Relaxed crystal structures

CrB6O12 (R-3), relaxed in r2SCAN+rVV10:
{"group": "R-3", "cell": {"a": 6.854, "c": 15.877}, "sites": [["Cr", "3a", 0, 0, 0], ["B", "18f", 0.269, 0.4414, 0.074], ["O", "18f", 0.2072, 0.221, 0.0661], ["O", "18f", 0.3974, 0.8918, 0.0782]]}

MoB6O12 (R-3), relaxed in r2SCAN+rVV10:
{"group": "R-3", "cell": {"a": 12.039, "c": 4.884}, "sites": [["Mo", "3a", 0, 0, 0], ["B", "18f", 0.2406, 0.2352, 0.26], ["O", "18f", 0.1372, 0.1171, 0.2215], ["O", "18f", 0.3294, 0.2474, 0.4473]]}

B6PoO12 (R-3), relaxed in r2SCAN+rVV10:
{"group": "R-3", "cell": {"a": 6.991, "c": 16.346}, "sites": [["Po", "3a", 0, 0, 0], ["B", "18f", 0.2826, 0.4492, 0.0768], ["O", "18f", 0.2421, 0.2375, 0.071], ["O", "18f", 0.3839, 0.8839, 0.0803]]}

UB6O12 (R-3), relaxed in r2SCAN+rVV10:
{"group": "R-3", "cell": {"a": 7.383, "c": 16.266}, "sites": [["U", "3a", 0, 0, 0], ["B", "18f", 0.2719, 0.4568, 0.0769], ["O", "18f", 0.2117, 0.2508, 0.071], ["O", "18f", 0.3949, 0.8763, 0.0796]]}

PuB6O12 (R-3), relaxed in r2SCAN+rVV10:
{"group": "R-3", "cell": {"a": 7.146, "c": 16.451}, "sites": [["Pu", "3a", 0, 0, 0], ["B", "18f", 0.2808, 0.4528, 0.078], ["O", "18f", 0.2333, 0.2439, 0.0707], ["O", "18f", 0.3859, 0.8803, 0.0811]]}

IrB6O12 (R-3), relaxed in r2SCAN+rVV10:
{"group": "R-3", "cell": {"a": 6.914, "c": 16.002}, "sites": [["Ir", "3a", 0, 0, 0], ["B", "18f", 0.2753, 0.445, 0.0748], ["O", "18f", 0.2236, 0.2281, 0.0686], ["O", "18f", 0.3912, 0.8883, 0.0786]]}

Al6CrO12 (R-3), relaxed in r2SCAN+rVV10:
{"group": "R-3", "cell": {"a": 8.461, "c": 7.976}, "sites": [["Al", "18f", 0.0216, 0.2418, 0.6393], ["Cr", "3a", 0, 0, 0], ["O", "18f", 0.0117, 0.2088, 0.3863], ["O", "18f", 0.0009, 0.1797, 0.8745]]}
